Relaxed surfaces of Li4CrTiO6 (C2)

Miller indices refer to the conventional cell with roughly a = 5.1 Å, b = 8.8 Å, c = 5.1 Å, beta = 109.2°. A slab's termination, or an adsorbate's site, needn't be the most stable one. Unless it was free, the lattice is the bulk crystal's, which may come from another functional.

A (10-1) slab with H2O added as an adsorbate (Cr4H2Li16O25Ti4, net moment 8 μB), relaxed in r2SCAN with the first 24 atoms held:
51
Lattice="5.7786 0 0 0 8.5967 0 0 0 21.102" pbc="T T F"
O 3.966 7.141 5.836
O 1.646 4.553 5.91
O 1.552 1.363 5.997
Li 0.038 5.797 6.027
Li 0.196 2.846 6.118
Li 2.88 2.957 6.106
Li 5.772 0.003 6.23
Ti 2.712 0.036 6.331
O 4.306 1.334 6.348
O 4.312 4.469 6.329
O 1.448 7.213 6.306
Cr 2.818 5.777 6.36
O 2.916 5.706 8.149
O 2.896 0.101 8.173
Cr 4.339 1.465 8.163
O 5.724 2.897 8.173
Ti 4.466 4.332 8.181
Li 1.428 1.542 8.285
O 3.076 2.864 8.294
Li 1.28 7.156 8.303
O 5.652 0.132 8.383
Li 1.499 4.286 8.365
O 5.72 5.71 8.434
Li 4.302 7.197 8.372
Li 2.797 8.559 10.144
O 4.357 1.412 10.184
Li 5.742 2.922 10.214
O 4.365 4.375 10.222
Li 2.977 2.92 10.312
Li 2.859 5.831 10.329
O 1.277 7.26 10.347
Cr 5.738 5.745 10.384
O 4.343 7.21 10.425
Ti 5.626 8.578 10.394
O 1.399 1.429 10.523
O 1.379 4.382 10.488
Li 4.253 4.351 12.224
O 5.727 0.195 12.279
Cr 1.427 1.503 12.291
Li 4.287 1.583 12.42
O 2.74 2.913 12.359
Ti 1.53 4.483 12.36
O 0 5.622 12.381
Li 1.359 7.23 12.426
O 2.793 5.721 12.515
Li 4.32 6.949 12.458
O 0.243 2.724 12.799
O 2.466 0.401 12.939
H 0.793 3.463 14.482
O 1.323 4.266 14.648
H 2.157 3.96 15.02

A (10-1) slab with H2O added as an adsorbate (Cr4H2Li16O25Ti4, net moment 8 μB), relaxed in r2SCAN with the first 24 atoms held:
51
Lattice="5.7786 0 0 0 8.5967 0 0 0 21.102" pbc="T T F"
O 3.966 7.141 5.836
O 1.646 4.553 5.91
O 1.552 1.363 5.997
Li 0.038 5.797 6.027
Li 0.196 2.846 6.118
Li 2.88 2.957 6.106
Li 5.772 0.003 6.23
Ti 2.712 0.036 6.331
O 4.306 1.334 6.348
O 4.312 4.469 6.329
O 1.448 7.213 6.306
Cr 2.818 5.777 6.36
O 2.916 5.706 8.149
O 2.896 0.101 8.173
Cr 4.339 1.465 8.163
O 5.724 2.897 8.173
Ti 4.466 4.332 8.181
Li 1.428 1.542 8.285
O 3.076 2.864 8.294
Li 1.28 7.156 8.303
O 5.652 0.132 8.383
Li 1.499 4.286 8.365
O 5.72 5.71 8.434
Li 4.302 7.197 8.372
Li 2.8 8.551 10.149
O 4.365 1.415 10.189
Li 5.742 2.907 10.186
O 4.36 4.372 10.218
Li 2.996 2.899 10.285
Li 2.872 5.843 10.342
O 1.377 4.386 10.434
Cr 5.713 5.753 10.385
O 4.341 7.214 10.421
O 1.269 7.256 10.373
Ti 5.619 8.569 10.406
O 1.418 1.415 10.529
Li 4.229 4.313 12.248
O 5.739 0.271 12.294
Cr 1.452 1.518 12.298
Li 4.307 1.645 12.346
O 2.767 2.901 12.303
Ti 1.49 4.41 12.267
O 5.77 5.577 12.381
Li 1.38 7.164 12.431
O 2.746 5.646 12.564
O 0.303 2.79 12.774
Li 4.286 6.72 12.825
O 2.439 0.426 13.014
H 5.119 8.372 13.921
O 4.598 7.753 14.472
H 3.781 8.231 14.656
